Relaxed surfaces of WTc3 (P42/mmc)

Miller indices refer to the conventional cell with roughly a = 4.9 Å, c = 5.0 Å. A slab's termination, or an adsorbate's site, needn't be the most stable one. Unless it was free, the lattice is the bulk crystal's, which may come from another functional.

A (001) slab (18 Tc and 6 W atoms), relaxed in r2SCAN with the first 8 atoms held:
24
Lattice="4.8955 0 0 0 4.8955 0 0 0 28.385" pbc="T T F"
W 0 0 12.332
Tc 2.448 1.218 13.572
Tc 0 2.448 13.572
Tc 2.448 3.678 13.572
W 0 0 14.813
Tc 2.448 0 16.053
Tc 1.218 2.448 16.053
Tc 3.678 2.448 16.053
W 0 0 7.463
Tc 0 2.448 8.555
Tc 2.448 1.217 8.651
Tc 2.448 3.678 8.651
W 0 0 9.818
Tc 2.448 0 10.999
Tc 1.211 2.448 11.159
Tc 3.684 2.448 11.159
W 0 0 17.369
Tc 0 2.448 18.426
Tc 2.448 1.211 18.538
Tc 2.448 3.685 18.538
W 0 0 19.975
Tc 1.2 2.448 20.679
Tc 3.695 2.448 20.679
Tc 2.448 0 20.966

A (001) slab (36 Tc and 12 W atoms), relaxed in r2SCAN with the first 18 atoms held:
48
Lattice="4.8955 0 0 0 9.791 0 0 0 29.6255" pbc="T T F"
W 0 0 12.332
W 0 4.896 12.332
Tc 2.448 0 13.572
Tc 1.218 2.448 13.572
Tc 3.678 2.448 13.572
Tc 2.448 4.896 13.572
Tc 1.218 7.343 13.572
Tc 3.678 7.343 13.572
W 0 0 14.813
W 0 4.896 14.813
Tc 2.448 1.218 16.053
Tc 0 2.448 16.053
Tc 2.448 3.678 16.053
Tc 2.448 6.113 16.053
Tc 0 7.343 16.053
Tc 2.448 8.573 16.053
W 0 0 17.294
W 0 4.896 17.294
W 0 0 7.481
Tc 2.448 0 8.531
Tc 1.217 2.351 8.814
Tc 3.678 2.351 8.814
Tc 1.217 7.44 8.814
Tc 3.678 7.44 8.814
Tc 2.448 4.896 8.87
W 0 4.896 9.626
W 0 0 9.85
Tc 0 2.523 11.08
Tc 2.448 3.68 11.144
Tc 2.448 6.111 11.144
Tc 0 7.268 11.08
Tc 2.448 1.213 11.165
Tc 2.448 8.578 11.165
Tc 2.448 0 18.433
Tc 1.207 2.481 18.487
Tc 3.688 2.481 18.487
Tc 1.207 7.31 18.487
Tc 3.688 7.31 18.487
Tc 2.448 4.896 18.629
W 0 4.896 19.822
W 0 0 19.943
Tc 2.448 1.266 20.629
Tc 2.448 8.525 20.629
Tc 0 2.5 20.951
Tc 2.448 3.704 21.021
Tc 2.448 6.087 21.021
Tc 0 7.291 20.951
W 0 4.896 22.186

A (100) slab (18 Tc and 6 W atoms), relaxed in r2SCAN with the first 8 atoms held:
24
Lattice="4.8955 0 0 0 4.9618 0 0 0 28.1965" pbc="T T F"
Tc 2.448 2.481 12.266
Tc 2.448 0 13.483
W 0 1.24 13.483
W 0 3.721 13.483
Tc 2.448 2.481 14.701
Tc 1.218 0 15.931
Tc 3.678 0 15.931
Tc 0 2.481 15.931
Tc 2.448 2.481 7.525
Tc 2.448 0 8.539
W 0 1.229 8.641
W 0 3.733 8.641
Tc 2.448 2.481 9.778
Tc 1.223 0 11.04
Tc 3.673 0 11.04
Tc 0 2.481 11.004
Tc 2.448 2.481 17.306
Tc 2.448 0 18.35
W 0 1.249 18.353
W 0 3.713 18.353
Tc 2.448 2.481 19.88
Tc 1.247 0 20.569
Tc 3.649 0 20.569
Tc 0 2.481 20.725

A (101) slab (18 Tc and 6 W atoms), relaxed in r2SCAN with the first 8 atoms held:
24
Lattice="4.8955 0 0 0 6.9704 0 0 0 24.3234" pbc="T T F"
W 0 4.415 10.855
Tc 2.448 6.153 10.859
Tc 1.218 1.813 11.726
Tc 3.678 1.813 11.726
Tc 2.448 4.443 12.593
W 0 6.181 12.597
Tc 2.448 0.094 13.469
Tc 0 3.579 13.469
W 0 0.494 7.633
Tc 2.448 2.973 7.671
Tc 1.251 5.249 8.507
Tc 3.645 5.249 8.507
Tc 2.448 0.855 8.775
W 0 2.659 8.926
Tc 0 0.169 10.084
Tc 2.448 3.385 10.096
Tc 2.448 2.613 14.349
W 0 0.977 14.438
Tc 1.234 5.31 15.158
Tc 3.662 5.31 15.158
W 0 2.966 16.017
Tc 2.448 0.842 16.108
Tc 0 0.065 16.689
Tc 2.448 3.336 16.719

A (211) slab (36 Tc and 12 W atoms), relaxed in r2SCAN with the first 16 atoms held:
48
Lattice="6.9704 0 0 -0.0938 8.5172 0 0 0 25.7617" pbc="T T F"
Tc 6.115 3.511 11.376
W 4.321 7.766 11.379
Tc 0.047 0.662 11.874
Tc 1.766 2.795 11.879
Tc 3.485 4.928 11.884
Tc 1.719 7.054 11.879
Tc 4.387 2.078 12.383
W 6.087 6.341 12.38
Tc 2.677 0.66 13.379
W 0.883 4.915 13.382
Tc 0.047 2.076 13.887
Tc 5.251 4.202 13.882
Tc 3.485 6.328 13.877
Tc 5.204 8.46 13.882
W 2.649 3.489 14.383
Tc 0.855 7.744 14.386
Tc 6.56 0.677 7.687
W 4.174 5.398 7.653
Tc 3.717 1.936 7.877
Tc 1.768 4.099 7.991
Tc 0.067 6.005 7.993
Tc 1.913 8.398 7.96
W 5.833 3.528 8.349
Tc 4.549 7.905 8.345
Tc 2.553 6.44 9.316
W 0.793 2.185 9.378
Tc 3.391 3.482 9.797
Tc -0.077 7.756 9.807
Tc 5.207 1.426 9.935
Tc 5.17 5.648 9.885
W 2.628 0.693 10.31
Tc 0.818 5.004 10.351
Tc 6.152 6.252 15.411
W 4.436 2.045 15.451
Tc 1.857 1.312 15.827
Tc 1.8 5.607 15.876
Tc 0.077 3.5 15.955
Tc 3.58 7.773 15.965
W 6.272 0.553 16.384
Tc 4.417 4.815 16.445
Tc 2.421 3.35 17.417
W 1.137 7.727 17.413
Tc 5.058 2.857 17.801
Tc 6.903 5.25 17.769
Tc 5.202 7.156 17.771
Tc 3.347 0.802 17.885
Tc 0.504 2.061 18.074
W 2.796 5.858 18.109

A (102) slab (60 Tc and 20 W atoms), relaxed in r2SCAN with the first 22 atoms held:
80
Lattice="4.8955 0 0 0 21.9531 0 0 0 25.8049" pbc="T T F"
Tc 2.448 8.817 11.246
Tc 2.448 19.794 11.246
Tc 2.448 2.243 11.796
Tc 2.448 13.219 11.796
Tc 2.448 6.645 12.346
Tc 2.448 17.622 12.346
Tc 1.218 0.06 12.902
Tc 3.678 0.06 12.902
W 0 2.804 12.902
Tc 0 5.548 12.902
W 0 8.292 12.902
Tc 1.218 11.036 12.902
Tc 3.678 11.036 12.902
W 0 13.78 12.902
Tc 0 16.524 12.902
W 0 19.268 12.902
Tc 2.448 4.451 13.458
Tc 2.448 15.427 13.458
Tc 2.448 8.853 14.009
Tc 2.448 19.829 14.009
Tc 2.448 2.278 14.559
Tc 2.448 13.255 14.559
Tc 2.448 0.071 7.664
Tc 2.448 4.575 8.258
W 0 0.538 8.396
Tc 2.448 15.547 8.401
Tc 0 3.154 8.454
W 0 5.854 8.499
Tc 0 14.096 8.54
W 0 16.889 8.49
W 0 11.26 8.574
Tc 1.19 19.803 8.719
Tc 3.706 19.803 8.719
Tc 1.221 8.712 8.768
Tc 3.674 8.712 8.768
Tc 2.448 2.259 8.982
Tc 2.448 13.205 9.042
Tc 2.448 17.709 9.449
Tc 2.448 6.633 9.499
Tc 2.448 11.033 9.889
Tc 2.448 0.066 10.167
W 0 1.669 10.632
W 0 12.662 10.64
Tc 1.221 4.398 10.682
Tc 3.674 4.398 10.682
W 0 7.089 10.678
Tc 1.219 15.393 10.717
Tc 3.677 15.393 10.717
W 0 18.047 10.68
Tc 0 20.9 10.689
Tc 0 9.957 10.785
Tc 0 1.139 15.02
W 0 4.006 15.127
Tc 1.221 6.697 15.123
Tc 3.674 6.697 15.123
Tc 0 12.149 15.116
W 0 15.002 15.125
Tc 1.219 17.656 15.087
Tc 3.677 17.656 15.087
W 0 9.427 15.173
W 0 20.387 15.165
Tc 2.448 11.029 15.638
Tc 2.448 0.062 15.916
Tc 2.448 4.462 16.306
Tc 2.448 15.339 16.356
Tc 2.448 8.836 16.822
Tc 2.448 19.843 16.763
Tc 1.221 2.383 17.037
Tc 3.674 2.383 17.037
Tc 1.19 13.245 17.086
Tc 3.706 13.245 17.086
W 0 21.789 17.231
W 0 5.241 17.306
W 0 16.16 17.315
Tc 0 18.952 17.265
Tc 0 7.942 17.351
W 0 10.558 17.409
Tc 2.448 17.501 17.404
Tc 2.448 6.52 17.546
Tc 2.448 11.025 18.141

A (212) slab (84 Tc and 28 W atoms), relaxed in r2SCAN:
112
Lattice="10.9765 0 0 -4.4859 13.1993 0 0 0 26.2309" pbc="T T F"
W -4.103 12.896 7.647
Tc 4.404 12.237 7.709
W 5.854 0.159 7.798
Tc 1.602 1.996 8.059
Tc -0.785 8.874 8.219
Tc -1.215 13.16 8.239
Tc 4.801 2.387 8.274
Tc 5.834 9.91 8.28
Tc 7.401 2.933 8.443
Tc 3.316 8.504 8.389
Tc 10.076 1.811 8.644
Tc 1.487 6.353 8.551
W -0.784 4.395 8.919
W 5.006 4.964 8.906
Tc 7.885 8.004 8.857
W -2.914 10.986 8.893
Tc 2.409 4.17 8.994
Tc -0.07 11.035 8.969
W 2.515 11.103 8.989
Tc 7.982 0.609 9.448
Tc 5.577 7.43 9.406
Tc 7.597 5.246 9.491
Tc 1.173 8.524 9.702
Tc -1.006 6.78 9.787
Tc 5.348 11.73 9.911
Tc 1.019 0.254 9.968
Tc 3.251 1.657 10.131
Tc 5.49 0.238 10.152
Tc 3.401 6.615 10.349
W 0.563 2.981 10.58
W 5.937 2.987 10.563
W -1.669 9.509 10.625
W 3.824 9.546 10.594
Tc 8.745 2.985 10.664
Tc 6.626 9.503 10.733
Tc 1.15 5.784 11.025
Tc -1.081 12.296 11.048
Tc 3.263 3.822 11.367
Tc 5.569 5.45 11.397
Tc 7.674 6.99 11.406
Tc 9.936 0.543 11.499
Tc 1.142 10.377 11.453
Tc 3.144 12.076 11.497
Tc -1.091 5.073 11.808
Tc -3.301 11.594 11.906
W -0.507 7.996 12.246
Tc 2.196 8.021 12.247
W 7.121 1.457 12.262
W 5.002 8.028 12.301
Tc 4.377 1.438 12.442
W 1.605 1.462 12.372
Tc 5.379 11.077 12.696
Tc 7.763 4.238 12.811
Tc 0.957 12.35 13.038
Tc 9.894 2.336 13.138
Tc 1.121 3.963 13.115
Tc 3.326 5.59 13.093
Tc -1.121 10.563 13.115
Tc 7.776 8.775 13.193
Tc 5.457 3.688 13.42
Tc 3.354 10.048 13.535
Tc -2.135 6.488 13.789
W 0.638 6.465 13.859
W 3.732 13.097 13.93
W 6.099 6.469 13.968
Tc -4.439 13.104 13.983
W -1.736 13.13 13.985
Tc 1.058 9.531 14.325
Tc 3.334 2.853 14.423
Tc 3.283 7.383 14.732
Tc 5.59 9.049 14.733
Tc 5.546 0.937 14.825
Tc 7.651 2.476 14.834
Tc -3.385 10.748 14.777
Tc -1.02 4.105 14.864
Tc 1.093 2.142 15.206
Tc -1.162 8.829 15.182
Tc 2.108 11.622 15.498
Tc 4.474 4.941 15.566
W -0.574 11.616 15.606
W 4.91 11.58 15.637
W 1.68 4.945 15.651
W 7.282 4.939 15.668
Tc 9.818 1.311 15.882
Tc -1.008 6.269 16.1
Tc 7.729 7.688 16.078
Tc 1.224 7.673 16.263
Tc 3.386 9.396 16.32
Tc 3.249 1.146 16.444
Tc -3.416 12.601 16.529
Tc 5.622 2.68 16.74
Tc 7.642 0.496 16.825
Tc 5.237 7.317 16.783
Tc -0.166 3.756 17.236
W 6.219 10.022 17.241
W 8.214 2.962 17.325
W 3.027 3.531 17.312
Tc -2.173 10.091 17.262
W 0.671 10.139 17.338
Tc 0.848 13.122 17.374
Tc 3.143 6.115 17.587
Tc 0.755 1.573 17.68
Tc 5.819 4.993 17.788
Tc 5.418 12.622 17.841
Tc 8.419 5.539 17.957
Tc -1.028 7.966 17.992
Tc 2.9 11.215 17.951
Tc -1.458 12.252 18.012
Tc 0.641 5.93 18.172
W 7.365 7.767 18.433
Tc 4.33 8.888 18.522
W 1.86 8.229 18.584

A (111) slab (48 Tc and 16 W atoms), relaxed in r2SCAN with the first 22 atoms held:
64
Lattice="6.9233 0 0 0 12.1001 0 0 0 26.1033" pbc="T T F"
Tc 2.592 0.606 11.629
Tc 6.053 3.626 11.636
W 3.462 5.141 11.632
Tc 6.053 6.656 11.629
Tc 2.592 9.676 11.636
W 0 11.191 11.632
Tc 1.731 3.133 12.342
Tc 5.192 9.183 12.342
Tc 4.331 2.64 13.048
Tc 0.87 8.69 13.048
W 0 1.125 13.052
Tc 0.87 5.66 13.055
W 3.462 7.175 13.052
Tc 4.331 11.71 13.055
Tc 5.192 5.168 13.761
Tc 1.731 11.218 13.761
Tc 2.592 1.645 14.475
W 0 3.16 14.471
Tc 2.592 4.675 14.468
Tc 6.053 7.695 14.475
W 3.462 9.21 14.471
Tc 6.053 10.725 14.468
Tc 1.264 0.903 7.726
Tc 0.154 9.786 7.761
W 4.124 10.6 7.83
Tc 1.789 3.378 8.29
Tc 5.121 8.247 8.283
W 0.464 6.783 8.694
W 3.571 0.891 8.833
Tc 2.385 8.735 8.761
Tc 6.204 11.949 8.76
Tc 2.918 5.88 8.914
Tc 5.833 2.847 9.04
Tc 1.746 11.101 9.437
Tc 5.278 5.347 9.519
Tc 0.83 1.633 10.119
W 3.433 3.105 10.095
W 6.855 9.06 10.14
Tc 0.954 4.622 10.191
Tc 4.404 10.648 10.219
Tc 4.152 7.812 10.466
Tc 1.658 7.147 10.892
Tc 5.205 1.123 10.964
Tc 1.743 7.177 15.14
Tc 5.12 1.154 15.212
Tc 0.691 0.489 15.638
Tc 4.416 3.679 15.912
Tc 0.942 9.753 15.885
W 6.895 5.196 16.008
Tc 4.291 6.668 15.985
W 3.394 11.341 15.964
Tc 1.816 2.954 16.584
Tc 5.208 9.3 16.667
Tc 2.372 5.453 17.063
Tc 6.38 2.421 17.19
W 0.109 7.409 17.27
Tc 2.742 8.452 17.343
Tc 5.847 11.666 17.342
W 3.925 1.518 17.409
Tc 1.659 0.053 17.82
Tc 5.25 4.922 17.814
W 0.663 9.801 18.274
Tc 3.616 10.615 18.343
Tc 4.725 7.398 18.377

A (112) slab (36 Tc and 12 W atoms), relaxed in r2SCAN:
48
Lattice="6.9233 0 0 0 8.5177 0 0 0 25.8257" pbc="T T F"
Tc 4.057 2.329 7.71
Tc 6.328 6.588 7.71
W 6.74 3.421 7.88
W 3.644 7.68 7.88
Tc 1.598 1.507 8.009
Tc 1.864 5.766 8.009
Tc 5.858 0.829 8.265
Tc 4.527 5.088 8.265
Tc 2.579 3.773 9.25
Tc 0.882 8.031 9.25
W 3.484 0.734 9.853
Tc 5.194 2.904 9.913
W 6.901 4.993 9.853
Tc 5.191 7.163 9.913
Tc 0.888 2.267 10.359
Tc 2.574 6.526 10.359
Tc 6.041 0.904 11.557
Tc 4.344 5.163 11.557
Tc 1.701 0.115 11.847
W 3.427 2.301 11.842
Tc 1.761 4.374 11.847
W 0.035 6.56 11.842
Tc 6.06 3.716 12.458
Tc 4.325 7.975 12.458
Tc 0.863 2.219 13.367
Tc 2.599 6.477 13.367
Tc 5.162 1.561 13.979
W 3.497 3.633 13.984
Tc 5.223 5.819 13.979
W 6.888 7.892 13.984
Tc 2.579 0.771 14.269
Tc 0.883 5.03 14.269
Tc 6.036 3.667 15.467
Tc 4.349 7.926 15.467
Tc 1.729 3.03 15.913
Tc 1.733 7.289 15.913
W 0.023 0.942 15.972
W 3.439 5.2 15.972
Tc 4.344 2.162 16.576
Tc 6.041 6.421 16.576
Tc 2.396 0.846 17.561
Tc 1.065 5.105 17.561
Tc 5.06 0.168 17.816
Tc 5.325 4.427 17.816
W 0.183 2.513 17.946
W 3.279 6.772 17.946
Tc 2.866 3.606 18.115
Tc 0.596 7.864 18.115

A (201) slab (60 Tc and 20 W atoms), relaxed in r2SCAN with the first 22 atoms held:
80
Lattice="4.8955 0 0 0 22.131 0 0 0 25.7159" pbc="T T F"
W 0 3.396 11.212
W 0 14.462 11.212
Tc 0 10.042 11.76
Tc 0 21.107 11.76
W 0 5.621 12.309
W 0 16.687 12.309
Tc 1.218 1.201 12.858
Tc 3.678 1.201 12.858
Tc 2.448 3.97 12.852
Tc 2.448 6.734 12.858
Tc 2.448 9.497 12.864
Tc 1.218 12.267 12.858
Tc 3.678 12.267 12.858
Tc 2.448 15.036 12.852
Tc 2.448 17.799 12.858
Tc 2.448 20.563 12.864
W 0 7.846 13.407
W 0 18.912 13.407
Tc 0 3.426 13.956
Tc 0 14.491 13.956
W 0 10.071 14.504
W 0 21.137 14.504
Tc 0 1.24 7.615
W 0 18.668 8.095
W 0 7.581 8.196
Tc 2.448 0.68 8.377
Tc 2.448 6.454 8.535
Tc 2.448 9.054 8.475
Tc 2.448 20.168 8.474
Tc 2.448 11.928 8.618
Tc 2.448 17.579 8.578
Tc 1.267 3.426 8.681
Tc 3.629 3.426 8.681
Tc 1.253 14.59 8.76
Tc 3.643 14.59 8.76
W 0 9.941 8.991
W 0 21.036 8.951
Tc 0 5.453 9.439
Tc 0 16.675 9.487
W 0 12.194 10.018
W 0 1.143 10.092
Tc 2.448 2.22 10.636
Tc 2.448 10.459 10.554
Tc 2.448 21.615 10.582
Tc 2.448 5.171 10.664
Tc 1.227 7.803 10.652
Tc 3.669 7.803 10.652
Tc 2.448 13.247 10.745
Tc 2.448 16.13 10.652
Tc 1.234 18.888 10.653
Tc 3.662 18.888 10.653
Tc 2.448 0.221 14.97
Tc 1.227 5.665 15.064
Tc 3.669 5.665 15.064
Tc 2.448 8.296 15.052
Tc 2.448 11.248 15.08
Tc 2.448 13.984 15.134
Tc 1.234 16.711 15.063
Tc 3.662 16.711 15.063
Tc 2.448 19.469 15.064
Tc 2.448 3.009 15.162
W 0 12.325 15.624
W 0 1.274 15.698
Tc 0 18.923 16.229
Tc 0 8.014 16.277
W 0 3.526 16.725
W 0 14.562 16.765
Tc 1.267 10.041 17.035
Tc 3.629 10.041 17.035
Tc 1.253 21.009 16.956
Tc 3.643 21.009 16.956
Tc 2.448 1.54 17.098
Tc 2.448 18.019 17.138
Tc 2.448 4.413 17.241
Tc 2.448 7.014 17.181
Tc 2.448 15.43 17.242
Tc 2.448 12.788 17.339
W 0 5.887 17.52
W 0 16.93 17.621
Tc 0 12.227 18.101

A (221) slab (84 Tc and 28 W atoms), relaxed in r2SCAN with the first 42 atoms held:
112
Lattice="11.0655 0 0 -4.3317 13.1516 0 0 0 26.1881" pbc="T T F"
W 5.621 5.496 11.051
W 3.456 12.072 11.051
Tc -0.48 2.571 11.456
Tc 2.284 2.575 11.46
Tc 5.048 2.578 11.464
Tc -2.645 9.147 11.456
Tc 0.118 9.15 11.46
Tc 2.882 9.154 11.464
W 7.846 6.229 11.868
W 5.68 12.805 11.868
Tc 5.592 0.019 12.277
Tc 7.817 1.659 12.281
Tc 1.201 4.956 12.273
Tc 3.426 6.595 12.277
Tc 5.651 8.235 12.281
Tc -0.965 11.532 12.273
W 1.172 0.386 12.685
W -0.994 6.962 12.685
Tc 3.97 4.036 13.09
Tc 6.734 4.04 13.094
Tc 9.497 4.044 13.098
Tc 1.804 10.612 13.09
Tc 4.568 10.616 13.094
Tc 7.332 10.62 13.098
W 3.396 1.119 13.503
W 1.231 7.694 13.503
Tc 10.042 1.485 13.911
Tc 1.201 3.124 13.915
Tc 5.651 6.422 13.907
Tc 7.876 8.061 13.911
Tc -0.965 9.7 13.915
Tc 3.485 12.997 13.907
W 5.621 1.851 14.32
W 3.456 8.427 14.32
Tc 0.118 5.506 14.728
Tc 2.882 5.51 14.732
Tc 8.42 5.502 14.724
Tc -2.048 12.082 14.728
Tc 0.716 12.085 14.732
Tc 6.254 12.078 14.724
W 7.846 2.584 15.137
W 5.68 9.16 15.137
Tc 10.2 1.082 7.616
Tc 1.381 2.244 7.623
Tc 3.413 4.259 7.746
W 7.549 2.126 8.03
W 5.285 8.837 8.126
Tc 2.26 6.318 8.282
Tc 3.207 12.57 8.337
Tc 0.31 12.794 8.335
Tc 5.337 5.984 8.438
Tc -2.212 12.805 8.362
Tc -0.258 6.102 8.462
W 9.78 3.422 8.68
W 7.509 10.134 8.744
Tc 5.721 12.082 8.812
Tc 3.512 2.094 8.997
Tc 5.701 3.546 9.007
Tc 7.853 5.537 9.015
Tc 3.448 10.234 9.06
Tc 1.248 8.934 9.152
W 1.098 3.951 9.392
W -1.122 10.471 9.465
Tc 3.801 7.547 9.707
Tc -1.621 7.706 9.657
Tc 0.529 1.045 9.767
Tc 6.078 0.991 9.773
Tc 6.725 7.793 9.78
Tc 8.857 1.139 9.897
W 1.127 11.359 10.218
W 3.341 4.76 10.267
Tc 3.292 0.242 10.643
Tc 7.812 3.581 10.572
Tc 1.118 6.881 10.598
Tc -3.211 11.747 10.639
Tc -1.014 5.176 10.703
Tc 5.605 10.183 10.652
Tc 3.416 2.904 15.485
Tc -0.89 7.839 15.545
Tc 1.281 9.485 15.549
Tc 3.53 11.049 15.536
Tc 1.284 1.199 15.59
Tc 5.656 4.5 15.616
W -0.939 3.32 15.921
W -3.057 9.873 15.97
Tc 4.61 6.941 16.291
Tc 6.742 0.288 16.408
Tc 1.873 7.035 16.421
Tc 7.39 7.089 16.415
Tc 4.023 0.374 16.531
Tc 9.667 0.533 16.481
W -0.808 10.761 16.723
W 1.305 4.129 16.796
Tc -3.178 12.298 17.036
Tc 5.688 10.998 17.128
Tc 5.614 2.544 17.173
Tc 7.767 4.534 17.181
Tc -1.11 5.987 17.191
Tc 3.414 9.15 17.376
W 1.627 11.098 17.444
W 3.688 4.658 17.508
Tc 2.66 1.978 17.726
Tc 8.131 2.097 17.75
Tc 0.282 8.426 17.826
Tc 0.142 1.762 17.906
Tc -2.239 8.438 17.853
Tc 5.929 8.662 17.851
W 3.851 12.395 18.062
W 5.919 5.954 18.158
Tc -1.011 3.821 18.442
Tc 1.021 5.837 18.565
Tc 3.268 6.999 18.572

A (110) slab (18 Tc and 6 W atoms), relaxed in r2SCAN:
24
Lattice="4.9618 0 0 0 6.9233 0 0 0 25.125" pbc="T T F"
Tc 2.481 1.614 7.672
Tc 0 1.141 8.311
Tc 2.481 5.724 8.399
W 1.232 3.482 9.207
W 3.729 3.482 9.207
Tc 0 6.069 9.619
Tc 2.481 0.804 9.933
Tc 0 1.718 10.852
Tc 2.481 5.273 10.864
Tc 0 4.373 11.65
Tc 2.481 2.64 11.709
W 1.24 0.027 12.562
W 3.721 0.027 12.562
Tc 0 2.64 13.416
Tc 2.481 4.373 13.475
Tc 2.481 1.718 14.273
Tc 0 5.273 14.261
Tc 0 0.804 15.192
Tc 2.481 6.069 15.506
W 1.248 3.482 15.918
W 3.713 3.482 15.918
Tc 0 5.724 16.726
Tc 2.481 1.141 16.814
Tc 0 1.614 17.453

A (210) slab (60 Tc and 20 W atoms), relaxed in r2SCAN with the first 22 atoms held:
80
Lattice="9.9237 0 0 0 10.9467 0 0 0 25.6867" pbc="T T F"
Tc 0 6.574 11.199
Tc 4.962 6.574 11.199
Tc 0 0 11.749
Tc 4.962 0 11.749
Tc 0 4.373 12.299
Tc 4.962 4.373 12.299
Tc 2.481 0.545 12.838
Tc 7.443 0.545 12.838
Tc 2.481 3.284 12.843
Tc 7.443 3.284 12.843
Tc 2.481 6.023 12.849
Tc 7.443 6.023 12.849
W 1.24 8.757 12.843
W 3.721 8.757 12.843
W 6.202 8.757 12.843
W 8.683 8.757 12.843
Tc 0 2.195 13.388
Tc 4.962 2.195 13.388
Tc 0 6.568 13.938
Tc 4.962 6.568 13.938
Tc 0 10.941 14.488
Tc 4.962 10.941 14.488
Tc 0 8.588 7.508
Tc 0 2.335 8.31
Tc 4.962 2.386 8.332
Tc 2.163 9.173 8.438
Tc 7.76 9.173 8.438
Tc 2.508 0.915 8.545
Tc 7.415 0.915 8.545
Tc 2.384 3.804 8.515
Tc 7.539 3.804 8.515
W 1.253 6.444 8.639
W 8.671 6.444 8.639
W 3.723 6.752 8.612
W 6.201 6.752 8.612
Tc 0 0.055 8.913
Tc 4.962 10.945 8.961
Tc 4.962 4.522 9.388
Tc 0 4.426 9.621
Tc 4.962 8.836 10.005
Tc 0 8.828 10.192
Tc 2.674 4.825 10.623
Tc 7.249 4.825 10.623
Tc 2.593 10.38 10.589
Tc 7.331 10.38 10.589
W 1.249 2.172 10.685
W 3.727 2.161 10.661
W 6.197 2.161 10.661
W 8.675 2.172 10.685
Tc 2.451 7.643 10.651
Tc 7.473 7.643 10.651
W 1.235 4.407 15.026
W 3.713 4.396 15.002
W 6.211 4.396 15.002
W 8.689 4.407 15.026
Tc 2.511 9.872 15.036
Tc 7.413 9.872 15.036
Tc 2.288 1.743 15.063
Tc 7.636 1.743 15.063
Tc 2.369 7.134 15.098
Tc 7.555 7.134 15.098
Tc 4.962 8.687 15.495
Tc 0 8.679 15.682
Tc 4.962 2.142 16.065
Tc 0 2.046 16.299
Tc 0 6.57 16.725
Tc 4.962 6.513 16.774
W 3.709 0.124 17.047
W 6.214 0.124 17.047
Tc 2.454 5.653 17.141
Tc 7.47 5.653 17.141
W 1.239 10.763 17.075
W 8.685 10.763 17.075
Tc 2.577 2.764 17.172
Tc 7.346 2.764 17.172
Tc 2.798 8.342 17.249
Tc 7.125 8.342 17.249
Tc 0 4.182 17.354
Tc 4.962 4.233 17.377
Tc 4.962 8.927 18.179
